Relaxed structures from a DFT study of the reaction O-H* + Hf(NMe2)4 → O-Hf(NMe2)3* + HNMe2 (first ligand exchange) on hydroxylated monoclinic HfO2(-111), with 2.3 terminal OH and 2.3 bridging OH per nm²

They can include metastable forms and reference structures, such as a clean host or a free molecule. Learned potentials proposed many of the starting structures, and made any amorphous part.

A slab (C8H36Hf37N4O78), relaxed in r2SCAN+rVV10 with the first 45 atoms held:
163
Lattice="11.8704 0 0 -4.9449 11.0328 0 0 0 27.5" pbc="T T F"
H 5.751 0.775 6.004
H 0.148 4.439 6
H 6.411 8.122 6.001
O 6.536 0.742 6.556
O 0.933 4.409 6.553
O 7.196 8.091 6.554
H 7.313 2.317 6.789
H 1.708 5.995 6.787
H -3.897 9.674 6.787
O 7.827 3.063 7.194
O 2.221 6.74 7.193
O -3.384 10.418 7.194
O 10.59 0.437 7.717
O 4.985 4.115 7.717
O -0.62 7.793 7.717
O 4.18 0.523 7.891
O -1.425 4.201 7.891
O 4.84 7.878 7.891
O 1.743 1.992 8.309
Hf 9.5 2.307 8.263
O 8.008 5.67 8.308
Hf 3.895 5.984 8.263
O 2.403 9.348 8.307
Hf -1.71 9.662 8.263
Hf 6.26 0.164 8.485
O 8.253 0.694 8.528
Hf 3.756 2.563 8.468
Hf 0.655 3.841 8.484
O 2.648 4.372 8.528
Hf -1.849 6.241 8.467
Hf 6.92 7.519 8.484
O -2.957 8.05 8.527
Hf 4.416 9.918 8.467
Hf 0.508 0.409 8.787
Hf 6.774 4.087 8.787
Hf 1.168 7.764 8.787
O 5.817 2.116 9.188
O 0.213 5.793 9.187
O 6.478 9.47 9.187
O -0.556 2.245 9.378
O 5.71 5.923 9.378
O 0.104 9.6 9.378
O 8.502 3.201 9.728
O 2.897 6.879 9.728
O -2.708 10.556 9.728
O 3.701 2.762 10.425
O -1.902 6.456 10.43
O 4.365 10.137 10.45
O 6.629 0.137 10.808
O 1.007 3.833 10.774
O 7.269 7.528 10.803
O 0.203 0.29 10.947
O 6.468 3.979 10.946
O 0.869 7.66 10.938
Hf 5.505 1.969 11.292
Hf -0.116 5.656 11.286
Hf 6.126 9.352 11.339
Hf -0.269 2.275 11.533
Hf 0.396 9.637 11.542
O 4.222 0.412 11.604
O -1.384 4.093 11.593
Hf 5.995 5.974 11.577
O 4.873 7.763 11.585
O 9.637 1.666 11.695
Hf 8.511 3.491 11.738
O 4.026 5.364 11.698
O -1.6 9.044 11.668
Hf -2.699 10.853 11.742
Hf 2.914 7.175 11.755
Hf 8.403 0.09 12.046
Hf 2.757 3.797 11.957
Hf -2.854 7.48 11.975
O 1.77 1.799 12.327
O 8.041 5.486 12.316
O 2.433 9.145 12.373
O 7.248 1.943 12.499
O 1.63 5.635 12.498
O -3.989 9.308 12.566
O 4.532 2.998 12.812
O -1.057 6.694 12.832
O 5.203 10.257 12.957
O -0.284 2.556 13.548
O 6.025 6.323 13.618
O 0.363 9.862 13.573
O 8.806 3.532 13.88
O 3.202 7.19 13.946
O -2.389 10.896 13.9
O 2.416 3.654 14.047
O 8.022 -0.001 14.145
O -3.172 7.361 14.088
Hf 1.466 1.705 14.469
Hf 7.744 5.361 14.451
Hf 2.133 9.036 14.497
O 5.571 1.378 14.643
O -0.009 5.087 14.687
Hf 7.566 1.96 14.758
Hf 4.479 3.2 14.769
Hf 1.982 5.603 14.757
Hf -1.102 6.885 14.788
Hf -3.592 9.316 14.76
O 0.236 0.116 14.853
O 6.477 3.777 14.877
Hf -1.266 3.492 15.001
O 0.899 7.454 15.03
Hf -0.597 10.846 15.012
Hf 5.148 10.643 15.062
Hf 4.963 7.113 15.202
O 6.341 8.745 15.333
O 9.61 1.65 15.446
O 4.035 5.2 15.365
O -1.582 8.935 15.395
O -2.326 5.325 15.531
O 3.901 9.009 15.522
O 3.255 1.665 15.568
O 0.429 2.749 16.032
O 6.832 6.258 16.055
O 1.066 10.096 16.109
H 0.94 3.52 16.425
H 1.535 10.892 16.469
O 7.092 1.537 16.695
O 1.641 4.963 16.688
H 7.306 6.378 16.94
O -3.658 9.414 16.914
H -2.208 7.499 17.185
H 7.809 1.57 17.332
H 2.411 4.865 17.253
H -2.785 9.259 17.287
H 0.591 0.517 17.425
H 2.618 7.06 17.363
N 5.6 10.623 17.36
N 4.752 7.162 17.517
H 3.481 10.48 17.568
H 11.11 1.593 17.746
H 3.239 8.662 17.722
H 4.132 5.158 17.823
Hf 6.475 8.57 17.8
C 11.491 0.582 17.904
H 5.863 5.376 17.91
C 3.395 7.609 17.909
H -2.079 6.026 18.136
C -2.467 7.052 18.145
C 4.35 10.888 18.082
H 9.162 0.942 18.174
C 4.917 5.843 18.161
N 7.972 7.091 18.386
H -1.909 7.598 18.927
H 11.615 0.436 18.986
H 3.218 7.402 18.97
H 4.37 10.501 19.106
H 4.832 5.934 19.249
H 7.873 5.222 19.397
C 7.744 6.297 19.593
N 6.216 8.935 19.794
H -3.597 9.43 19.781
H 6.745 6.453 19.993
H 4.202 8.553 20.257
H 8.463 6.565 20.379
C 7.429 9.355 20.474
C 5.136 8.826 20.744
H -4.564 10.342 20.943
H 7.716 8.647 21.265
H 4.967 9.77 21.285
H 5.355 8.06 21.506

A slab (C6H29Hf37N3O78), relaxed in r2SCAN+rVV10 with the first 45 atoms held:
153
Lattice="11.8704 0 0 -4.9449 11.0328 0 0 0 27.5" pbc="T T F"
H 5.751 0.775 6.004
H 0.148 4.439 6
H 6.411 8.122 6.001
O 6.536 0.742 6.556
O 0.933 4.409 6.553
O 7.196 8.091 6.554
H 7.313 2.317 6.789
H 1.708 5.995 6.787
H -3.897 9.674 6.787
O 7.827 3.063 7.194
O 2.221 6.74 7.193
O -3.384 10.418 7.194
O 10.59 0.437 7.717
O 4.985 4.115 7.717
O -0.62 7.793 7.717
O 4.18 0.523 7.891
O -1.425 4.201 7.891
O 4.84 7.878 7.891
O 1.743 1.992 8.309
Hf 9.5 2.307 8.263
O 8.008 5.67 8.308
Hf 3.895 5.984 8.263
O 2.403 9.348 8.307
Hf -1.71 9.662 8.263
Hf 6.26 0.164 8.485
O 8.253 0.694 8.528
Hf 3.756 2.563 8.468
Hf 0.655 3.841 8.484
O 2.648 4.372 8.528
Hf -1.849 6.241 8.467
Hf 6.92 7.519 8.484
O -2.957 8.05 8.527
Hf 4.416 9.918 8.467
Hf 0.508 0.409 8.787
Hf 6.774 4.087 8.787
Hf 1.168 7.764 8.787
O 5.817 2.115 9.188
O 0.213 5.793 9.187
O 6.478 9.47 9.187
O -0.555 2.245 9.378
O 5.71 5.923 9.378
O 0.105 9.6 9.378
O 8.502 3.201 9.728
O 2.897 6.879 9.728
O -2.708 10.556 9.728
O 3.697 2.756 10.429
O -1.909 6.452 10.439
O 4.363 10.117 10.433
O 6.607 0.145 10.789
O 1.006 3.824 10.788
O 7.286 7.508 10.804
O 0.208 0.291 10.94
O 6.473 3.98 10.936
O 0.865 7.663 10.948
Hf 5.493 1.972 11.287
Hf -0.129 5.668 11.318
Hf 6.159 9.329 11.294
Hf -0.269 2.275 11.532
Hf 6.001 5.963 11.537
O 4.222 0.414 11.627
O -1.385 4.083 11.606
O 4.885 7.772 11.609
Hf 0.386 9.638 11.602
O 9.623 1.676 11.664
Hf 8.511 3.488 11.746
O 4.019 5.366 11.664
Hf 2.901 7.181 11.743
O -1.585 9.033 11.698
Hf -2.687 10.843 11.754
Hf 8.359 0.118 11.974
Hf 2.756 3.807 11.96
Hf -2.814 7.45 12.026
O 1.776 1.783 12.348
O 8.037 5.467 12.363
O 2.429 9.16 12.353
O 7.225 1.943 12.5
O 1.631 5.638 12.5
O -3.966 9.306 12.533
O 4.562 3.017 12.826
O 5.211 10.358 12.841
O -1.063 6.64 12.882
O -0.279 2.533 13.561
O 5.981 6.218 13.569
O 0.36 9.897 13.636
O 8.797 3.482 13.892
O 3.206 7.203 13.901
O 2.42 3.684 14.038
O -2.393 10.883 13.981
O -3.164 7.331 14.144
O 3.095 11.027 14.075
Hf 1.468 1.693 14.479
Hf 7.73 5.344 14.486
Hf 2.1 9.044 14.488
O 6.25 8.75 14.73
O 5.597 1.424 14.802
Hf 7.593 1.926 14.796
Hf 4.503 3.258 14.773
O 0.001 5.042 14.794
Hf 1.986 5.604 14.774
Hf -3.654 9.292 14.764
Hf 5.138 10.566 14.8
O 0.23 0.098 14.994
Hf -1.269 3.435 15.03
O 6.516 3.782 15.004
Hf -1.103 6.821 14.962
Hf 4.989 7.155 15.018
O 0.922 7.434 14.998
Hf -0.622 10.926 15.207
O 9.67 1.56 15.419
O 4.062 5.264 15.4
O 3.257 1.774 15.507
O 9.488 5.237 15.532
O -1.52 8.922 15.465
O 3.923 9.017 15.564
O 0.423 2.689 16.092
O 6.675 6.392 16.102
O 1.176 10.091 16.084
H 0.95 3.445 16.468
H 7.188 7.132 16.489
H 1.701 10.833 16.483
O 7.362 1.359 16.748
O 1.772 4.941 16.713
O -3.797 8.774 16.751
H 1.627 0.382 17.245
H 8.192 1.318 17.231
H 2.615 4.855 17.166
N -0.984 6.931 17.311
H 0.495 8.47 17.372
N -1.27 10.82 17.509
Hf -2.072 8.788 17.585
H 1.107 6.864 17.7
H 2.69 1.655 17.828
C 2.483 0.584 17.894
H -0.655 4.932 17.935
H -2.362 5.436 17.883
C 0.25 7.521 17.867
C -1.351 5.762 18.12
H 5.129 1.187 18.197
C 4.752 0.184 18.434
H 0.65 10.53 18.379
H 2.184 0.346 18.924
H 0.155 7.678 18.953
H -1.304 6.004 19.189
H 7.372 8.041 19.154
H 4.379 0.201 19.465
N -2.512 8.593 19.588
C 8.036 8.16 20.012
H 8.079 7.199 20.546
H -0.66 9.113 20.452
C -1.657 8.776 20.742
H 7.576 8.89 20.695
H -1.541 7.843 21.316
H -2.07 9.526 21.434

A slab (C6H29Hf37N3O78), relaxed in r2SCAN+rVV10 with the first 45 atoms held:
153
Lattice="11.8704 0 0 -4.9449 11.0328 0 0 0 27.5" pbc="T T F"
H 5.751 0.775 6.004
H 0.148 4.439 6
H 6.411 8.122 6.001
O 6.536 0.742 6.556
O 0.933 4.409 6.553
O 7.196 8.091 6.554
H 7.313 2.317 6.789
H 1.708 5.995 6.787
H -3.897 9.674 6.787
O 7.827 3.063 7.194
O 2.221 6.74 7.193
O -3.384 10.418 7.194
O 10.59 0.437 7.717
O 4.985 4.115 7.717
O -0.62 7.793 7.717
O 4.18 0.523 7.891
O -1.425 4.201 7.891
O 4.84 7.878 7.891
O 1.743 1.992 8.309
Hf 9.5 2.307 8.263
O 8.008 5.67 8.308
Hf 3.895 5.984 8.263
O 2.403 9.348 8.307
Hf -1.71 9.662 8.263
Hf 6.26 0.164 8.485
O 8.253 0.694 8.528
Hf 3.756 2.563 8.468
Hf 0.655 3.841 8.484
O 2.648 4.372 8.528
Hf -1.849 6.241 8.467
Hf 6.92 7.519 8.484
O -2.957 8.05 8.527
Hf 4.416 9.918 8.467
Hf 0.508 0.409 8.787
Hf 6.774 4.087 8.787
Hf 1.168 7.764 8.787
O 5.817 2.115 9.188
O 0.213 5.793 9.187
O 6.478 9.47 9.187
O -0.555 2.245 9.378
O 5.71 5.923 9.378
O 0.105 9.6 9.378
O 8.502 3.201 9.728
O 2.897 6.879 9.728
O -2.708 10.556 9.728
O 3.697 2.755 10.428
O -1.908 6.456 10.439
O 4.363 10.122 10.434
O 6.609 0.144 10.79
O 1.006 3.824 10.786
O 7.287 7.51 10.804
O 0.207 0.291 10.942
O 6.474 3.981 10.936
O 0.865 7.664 10.947
Hf 5.497 1.971 11.285
Hf -0.13 5.668 11.317
Hf 6.157 9.331 11.295
Hf -0.269 2.276 11.532
Hf 6.002 5.964 11.537
O 4.224 0.413 11.626
O -1.387 4.083 11.598
O 4.885 7.772 11.605
Hf 0.387 9.638 11.603
O 9.624 1.676 11.672
Hf 8.511 3.489 11.747
O 4.02 5.364 11.664
Hf 2.902 7.178 11.741
O -1.584 9.033 11.7
Hf -2.686 10.842 11.754
Hf 8.358 0.119 11.982
Hf 2.755 3.806 11.956
Hf -2.815 7.45 12.027
O 1.777 1.782 12.346
O 8.037 5.47 12.361
O 2.43 9.158 12.353
O 7.225 1.944 12.503
O 1.63 5.638 12.498
O -3.966 9.307 12.535
O 4.562 3.012 12.821
O 5.204 10.352 12.845
O -1.062 6.639 12.883
O -0.266 2.555 13.557
O 5.983 6.222 13.568
O 0.365 9.9 13.641
O 8.797 3.496 13.895
O 3.209 7.199 13.898
O 2.423 3.686 14.033
O -2.386 10.884 13.98
O -3.16 7.333 14.145
O 3.08 11.02 14.089
Hf 1.468 1.695 14.475
Hf 7.733 5.346 14.487
Hf 2.11 9.036 14.481
O 6.257 8.745 14.739
O 5.601 1.429 14.83
Hf 7.616 1.933 14.809
Hf 4.503 3.262 14.763
O 0.003 5.043 14.796
Hf 1.987 5.604 14.772
Hf -3.651 9.293 14.765
Hf 5.137 10.564 14.805
O 0.235 0.096 14.986
Hf -1.268 3.434 15.034
O 6.513 3.786 14.996
Hf -1.1 6.819 14.962
Hf 4.993 7.154 15.022
O 0.924 7.434 14.998
Hf -0.621 10.93 15.2
O 9.689 1.543 15.348
O 4.063 5.263 15.402
O 3.256 1.779 15.503
O 9.492 5.241 15.535
O -1.511 8.926 15.472
O 3.923 9.005 15.564
O 0.424 2.687 16.091
O 6.674 6.387 16.107
O 1.192 10.089 16.094
H 0.951 3.442 16.469
H 7.187 7.126 16.496
H 1.756 10.783 16.492
O 1.773 4.939 16.712
O 7.487 1.558 16.793
O -3.788 8.772 16.756
H 1.617 0.359 17.22
H 2.619 4.859 17.162
H 6.694 1.828 17.261
N -0.977 6.931 17.317
H 0.496 8.478 17.391
N -1.271 10.834 17.501
Hf -2.064 8.785 17.585
H 1.121 6.869 17.673
H 2.65 1.648 17.818
C 2.463 0.573 17.878
H -0.644 4.93 17.932
H -2.351 5.432 17.884
C 0.262 7.516 17.868
C -1.34 5.758 18.122
H 4.971 1.267 18.32
H 0.677 10.645 18.334
C 4.717 0.204 18.453
H 2.159 0.325 18.903
H 0.183 7.648 18.957
H -1.292 5.995 19.192
H 7.338 8.335 19.177
H 4.362 0.1 19.486
N -2.489 8.646 19.598
C 8.013 8.397 20.032
H -0.593 8.968 20.463
H 7.937 7.457 20.598
H 7.651 9.202 20.689
C -1.624 8.753 20.752
H -1.617 7.825 21.345
H -1.951 9.559 21.428

A slab (C6H29Hf37N3O78), relaxed in r2SCAN+rVV10 with the first 45 atoms held:
153
Lattice="11.8704 0 0 -4.9449 11.0328 0 0 0 27.5" pbc="T T F"
H 5.751 0.775 6.004
H 0.148 4.439 6
H 6.411 8.122 6.001
O 6.536 0.742 6.556
O 0.933 4.409 6.553
O 7.196 8.091 6.554
H 7.313 2.317 6.789
H 1.708 5.995 6.787
H -3.897 9.674 6.787
O 7.827 3.063 7.194
O 2.221 6.74 7.193
O -3.384 10.418 7.194
O 10.59 0.437 7.717
O 4.985 4.115 7.717
O -0.62 7.793 7.717
O 4.18 0.523 7.891
O -1.425 4.201 7.891
O 4.84 7.878 7.891
O 1.743 1.992 8.309
Hf 9.5 2.307 8.263
O 8.008 5.67 8.308
Hf 3.895 5.984 8.263
O 2.403 9.348 8.307
Hf -1.71 9.662 8.263
Hf 6.26 0.164 8.485
O 8.253 0.694 8.528
Hf 3.756 2.563 8.468
Hf 0.655 3.841 8.484
O 2.648 4.372 8.528
Hf -1.849 6.241 8.467
Hf 6.92 7.519 8.484
O -2.957 8.05 8.527
Hf 4.416 9.918 8.467
Hf 0.508 0.409 8.787
Hf 6.774 4.087 8.787
Hf 1.168 7.764 8.787
O 5.817 2.115 9.188
O 0.213 5.793 9.187
O 6.478 9.47 9.187
O -0.555 2.245 9.378
O 5.71 5.923 9.378
O 0.105 9.6 9.378
O 8.502 3.201 9.728
O 2.897 6.879 9.728
O -2.708 10.556 9.728
O 3.698 2.761 10.431
O -1.908 6.452 10.44
O 4.362 10.119 10.432
O 6.607 0.148 10.789
O 1.007 3.825 10.789
O 7.287 7.507 10.802
O 0.207 0.291 10.94
O 6.473 3.981 10.937
O 0.865 7.663 10.948
Hf 5.492 1.975 11.289
Hf -0.126 5.667 11.317
Hf 6.158 9.328 11.293
Hf -0.269 2.275 11.529
Hf 6.001 5.963 11.539
O 4.222 0.414 11.624
O -1.383 4.083 11.606
O 4.884 7.773 11.603
Hf 0.387 9.639 11.602
O 9.624 1.677 11.665
Hf 8.511 3.489 11.746
O 4.02 5.367 11.671
Hf 2.901 7.182 11.744
O -1.584 9.03 11.698
Hf -2.686 10.839 11.751
Hf 8.358 0.119 11.974
Hf 2.756 3.808 11.967
Hf -2.816 7.448 12.024
O 1.777 1.781 12.342
O 8.04 5.466 12.363
O 2.428 9.163 12.351
O 7.226 1.946 12.503
O 1.631 5.639 12.502
O -3.966 9.303 12.53
O 4.556 3.013 12.832
O 5.21 10.358 12.84
O -1.061 6.637 12.884
O -0.278 2.529 13.559
O 5.995 6.237 13.566
O 0.361 9.899 13.635
O 8.804 3.485 13.893
O 3.206 7.219 13.901
O 2.406 3.676 14.047
O -2.391 10.876 13.973
O -3.16 7.331 14.142
O 3.097 11.03 14.076
Hf 1.475 1.681 14.465
Hf 7.732 5.347 14.489
Hf 2.102 9.046 14.489
O 6.25 8.751 14.729
O 5.602 1.422 14.81
Hf 7.594 1.928 14.798
Hf 4.499 3.258 14.781
O 0 5.04 14.809
Hf 2.007 5.607 14.783
Hf -3.656 9.29 14.76
Hf 5.139 10.565 14.799
O 0.231 0.096 14.989
Hf -1.269 3.435 15.022
O 6.52 3.782 14.998
Hf -1.098 6.822 14.954
Hf 4.989 7.155 15.021
O 0.922 7.436 14.996
Hf -0.62 10.925 15.205
O 4.072 5.255 15.34
O 9.676 1.563 15.423
O 3.255 1.762 15.5
O 9.489 5.242 15.545
O -1.518 8.921 15.467
O 3.925 9.021 15.566
O 0.435 2.675 16.094
O 6.675 6.392 16.102
O 1.175 10.09 16.088
H 1.017 3.381 16.453
H 7.185 7.134 16.489
H 1.702 10.834 16.484
O 7.369 1.354 16.748
O 1.851 5.065 16.743
O -3.798 8.775 16.747
H 0.982 5.231 17.12
H 1.616 0.379 17.245
H 8.2 1.311 17.228
N -0.955 6.943 17.326
H 0.439 8.553 17.398
N -1.278 10.828 17.513
Hf -2.074 8.801 17.582
H 2.675 1.662 17.816
H 1.164 7.026 17.751
C 2.471 0.591 17.892
H -2.385 5.514 17.926
C 0.24 7.594 17.899
H -0.728 4.919 17.996
H 5.113 1.216 18.173
C -1.362 5.807 18.159
C 4.746 0.215 18.427
H 0.649 10.568 18.381
H 2.175 0.363 18.924
H 0.123 7.753 18.981
H 7.398 7.921 19.118
H -1.301 6.06 19.223
H 4.377 0.247 19.459
N -2.525 8.583 19.58
C 8.043 8.077 19.985
H 8.132 7.119 20.519
H -0.716 9.201 20.468
C -1.699 8.813 20.745
H 7.533 8.779 20.661
H -1.542 7.89 21.325
H -2.16 9.543 21.428

A slab (C6H29Hf37N3O78), relaxed in r2SCAN+rVV10 with the first 45 atoms held:
153
Lattice="11.8704 0 0 -4.9449 11.0328 0 0 0 27.5" pbc="T T F"
H 5.751 0.775 6.004
H 0.148 4.439 6
H 6.411 8.122 6.001
O 6.536 0.742 6.556
O 0.933 4.409 6.553
O 7.196 8.091 6.554
H 7.313 2.317 6.789
H 1.708 5.995 6.787
H -3.897 9.674 6.787
O 7.827 3.063 7.194
O 2.221 6.74 7.193
O -3.384 10.418 7.194
O 10.59 0.437 7.717
O 4.985 4.115 7.717
O -0.62 7.793 7.717
O 4.18 0.523 7.891
O -1.425 4.201 7.891
O 4.84 7.878 7.891
O 1.743 1.992 8.309
Hf 9.5 2.307 8.263
O 8.008 5.67 8.308
Hf 3.895 5.984 8.263
O 2.403 9.348 8.307
Hf -1.71 9.662 8.263
Hf 6.26 0.164 8.485
O 8.253 0.694 8.528
Hf 3.756 2.563 8.468
Hf 0.655 3.841 8.484
O 2.648 4.372 8.528
Hf -1.849 6.241 8.467
Hf 6.92 7.519 8.484
O -2.957 8.05 8.527
Hf 4.416 9.918 8.467
Hf 0.508 0.409 8.787
Hf 6.774 4.087 8.787
Hf 1.168 7.764 8.787
O 5.817 2.116 9.188
O 0.213 5.793 9.187
O 6.478 9.47 9.187
O -0.556 2.245 9.378
O 5.71 5.923 9.378
O 0.104 9.6 9.378
O 8.502 3.201 9.728
O 2.897 6.879 9.728
O -2.708 10.556 9.728
O 3.696 2.756 10.43
O -1.909 6.452 10.439
O 4.363 10.117 10.433
O 6.607 0.144 10.789
O 1.005 3.824 10.788
O 7.286 7.508 10.804
O 0.208 0.291 10.94
O 6.474 3.981 10.936
O 0.865 7.663 10.948
Hf 5.493 1.972 11.287
Hf -0.129 5.668 11.318
Hf 6.159 9.328 11.294
Hf -0.269 2.275 11.532
Hf 6.001 5.962 11.537
O 4.222 0.414 11.627
O -1.385 4.082 11.605
O 4.885 7.772 11.609
Hf 0.386 9.638 11.603
O 9.623 1.676 11.664
Hf 8.511 3.488 11.746
O 4.019 5.366 11.664
Hf 2.901 7.181 11.743
O -1.585 9.033 11.698
Hf -2.687 10.842 11.754
Hf 8.359 0.118 11.974
Hf 2.756 3.807 11.96
Hf -2.815 7.45 12.026
O 1.775 1.783 12.348
O 8.037 5.467 12.363
O 2.428 9.16 12.353
O 7.225 1.943 12.5
O 1.631 5.638 12.5
O -3.966 9.306 12.533
O 4.562 3.018 12.825
O 5.21 10.358 12.841
O -1.063 6.64 12.883
O -0.28 2.533 13.561
O 5.98 6.218 13.568
O 0.36 9.896 13.636
O 8.797 3.481 13.892
O 3.206 7.203 13.901
O 2.42 3.684 14.037
O -2.393 10.883 13.981
O -3.165 7.331 14.143
O 3.095 11.027 14.075
Hf 1.468 1.693 14.479
Hf 7.73 5.344 14.486
Hf 2.099 9.044 14.488
O 6.25 8.75 14.731
O 5.598 1.424 14.802
Hf 7.594 1.926 14.796
Hf 4.503 3.258 14.773
O 0.001 5.042 14.794
Hf 1.987 5.604 14.773
Hf -3.654 9.292 14.764
Hf 5.138 10.565 14.8
O 0.23 0.098 14.994
Hf -1.269 3.435 15.03
O 6.516 3.782 15.004
Hf -1.103 6.82 14.961
Hf 4.989 7.155 15.018
O 0.922 7.434 14.998
Hf -0.622 10.926 15.208
O 9.67 1.56 15.419
O 4.061 5.264 15.401
O 3.258 1.775 15.506
O 9.488 5.237 15.532
O -1.52 8.921 15.466
O 3.923 9.017 15.564
O 0.423 2.689 16.092
O 6.674 6.391 16.102
O 1.176 10.09 16.084
H 0.951 3.446 16.467
H 7.187 7.131 16.49
H 1.701 10.833 16.483
O 7.361 1.358 16.748
O 1.77 4.939 16.712
O -3.796 8.774 16.752
H 1.628 0.38 17.238
H 8.191 1.317 17.231
H 2.614 4.857 17.166
N -0.984 6.93 17.313
H 0.497 8.468 17.376
N -1.269 10.82 17.505
Hf -2.071 8.787 17.585
H 1.11 6.858 17.691
H 2.688 1.653 17.826
C 2.483 0.581 17.89
H -0.657 4.928 17.929
H -2.362 5.437 17.884
C 0.254 7.515 17.867
C -1.35 5.759 18.12
H 5.115 1.191 18.216
C 4.749 0.181 18.437
H 0.654 10.537 18.371
H 2.183 0.342 18.918
H 0.165 7.666 18.953
H -1.3 5.998 19.189
H 7.35 8.153 19.165
H 4.376 0.176 19.468
N -2.508 8.611 19.591
C 8.02 8.253 20.022
H -0.635 9.058 20.451
H 8.014 7.301 20.572
C -1.648 8.77 20.744
H 7.598 9.017 20.692
H -1.575 7.842 21.331
H -2.027 9.549 21.424

A slab (C6H29Hf37N3O78), relaxed in r2SCAN+rVV10 with the first 45 atoms held:
153
Lattice="11.8704 0 0 -4.9449 11.0328 0 0 0 27.5" pbc="T T F"
H 5.751 0.775 6.004
H 0.148 4.439 6
H 6.411 8.122 6.001
O 6.536 0.742 6.556
O 0.933 4.409 6.553
O 7.196 8.091 6.554
H 7.313 2.317 6.789
H 1.708 5.995 6.787
H -3.897 9.674 6.787
O 7.827 3.063 7.194
O 2.221 6.74 7.193
O -3.384 10.418 7.194
O 10.59 0.437 7.717
O 4.985 4.115 7.717
O -0.62 7.793 7.717
O 4.18 0.523 7.891
O -1.425 4.201 7.891
O 4.84 7.878 7.891
O 1.743 1.992 8.309
Hf 9.5 2.307 8.263
O 8.008 5.67 8.308
Hf 3.895 5.984 8.263
O 2.403 9.348 8.307
Hf -1.71 9.662 8.263
Hf 6.26 0.164 8.485
O 8.253 0.694 8.528
Hf 3.756 2.563 8.468
Hf 0.655 3.841 8.484
O 2.648 4.372 8.528
Hf -1.849 6.241 8.467
Hf 6.92 7.519 8.484
O -2.957 8.05 8.527
Hf 4.416 9.918 8.467
Hf 0.508 0.409 8.787
Hf 6.774 4.087 8.787
Hf 1.168 7.764 8.787
O 5.817 2.115 9.188
O 0.213 5.793 9.187
O 6.478 9.47 9.187
O -0.555 2.245 9.378
O 5.71 5.923 9.378
O 0.105 9.6 9.378
O 8.502 3.201 9.728
O 2.897 6.879 9.728
O -2.708 10.556 9.728
O 3.696 2.756 10.43
O -1.909 6.452 10.44
O 4.363 10.117 10.433
O 6.607 0.145 10.789
O 1.005 3.824 10.788
O 7.286 7.508 10.804
O 0.208 0.291 10.941
O 6.473 3.98 10.936
O 0.864 7.663 10.948
Hf 5.493 1.972 11.287
Hf -0.129 5.668 11.318
Hf 6.159 9.329 11.294
Hf -0.269 2.275 11.532
Hf 6.001 5.962 11.537
O 4.222 0.414 11.627
O -1.385 4.082 11.605
O 4.885 7.772 11.608
Hf 0.386 9.638 11.602
O 9.623 1.676 11.664
Hf 8.511 3.488 11.746
O 4.019 5.366 11.664
Hf 2.901 7.181 11.743
O -1.585 9.033 11.698
Hf -2.687 10.843 11.754
Hf 8.359 0.118 11.974
Hf 2.756 3.807 11.96
Hf -2.815 7.45 12.026
O 1.775 1.783 12.348
O 8.037 5.467 12.363
O 2.428 9.16 12.354
O 7.225 1.943 12.5
O 1.63 5.638 12.501
O -3.966 9.306 12.533
O 4.562 3.017 12.826
O 5.211 10.358 12.841
O -1.063 6.64 12.883
O -0.279 2.533 13.561
O 5.98 6.218 13.569
O 0.36 9.897 13.636
O 8.797 3.481 13.893
O 3.205 7.203 13.901
O 2.42 3.684 14.038
O -2.393 10.883 13.981
O -3.165 7.331 14.144
O 3.094 11.027 14.076
Hf 1.468 1.693 14.479
Hf 7.73 5.344 14.486
Hf 2.1 9.044 14.488
O 6.25 8.75 14.73
O 5.597 1.424 14.803
Hf 7.593 1.926 14.796
Hf 4.503 3.258 14.773
O 0.001 5.042 14.794
Hf 1.986 5.604 14.773
Hf -3.654 9.292 14.764
Hf 5.138 10.565 14.8
O 0.23 0.098 14.994
Hf -1.269 3.435 15.03
O 6.516 3.782 15.004
Hf -1.103 6.82 14.961
Hf 4.989 7.155 15.018
O 0.921 7.434 14.998
Hf -0.623 10.926 15.207
O 9.67 1.56 15.419
O 4.061 5.264 15.4
O 3.257 1.775 15.507
O 9.487 5.238 15.533
O -1.521 8.922 15.466
O 3.923 9.017 15.564
O 0.423 2.69 16.092
O 6.674 6.392 16.102
O 1.176 10.09 16.085
H 0.95 3.446 16.468
H 7.187 7.133 16.488
H 1.701 10.832 16.484
O 7.363 1.36 16.749
O 1.77 4.943 16.713
O -3.796 8.772 16.752
H 1.624 0.374 17.24
H 8.194 1.319 17.23
H 2.614 4.859 17.166
N -0.985 6.931 17.314
H 0.488 8.476 17.38
N -1.271 10.82 17.506
Hf -2.072 8.787 17.585
H 1.11 6.869 17.688
H 2.681 1.652 17.82
C 2.479 0.58 17.889
H -0.653 4.931 17.932
H -2.36 5.434 17.884
C 0.25 7.52 17.868
C -1.349 5.76 18.121
H 5.123 1.194 18.19
C 4.749 0.191 18.43
H 0.65 10.54 18.377
H 2.181 0.344 18.919
H 0.162 7.666 18.955
H -1.3 5.999 19.19
H 7.365 8.08 19.166
H 4.377 0.209 19.461
N -2.511 8.612 19.59
C 8.028 8.22 20.023
H -0.648 9.109 20.442
H 8.051 7.279 20.593
C -1.655 8.81 20.74
H 7.577 8.983 20.675
H -1.567 7.894 21.346
H -2.048 9.594 21.405
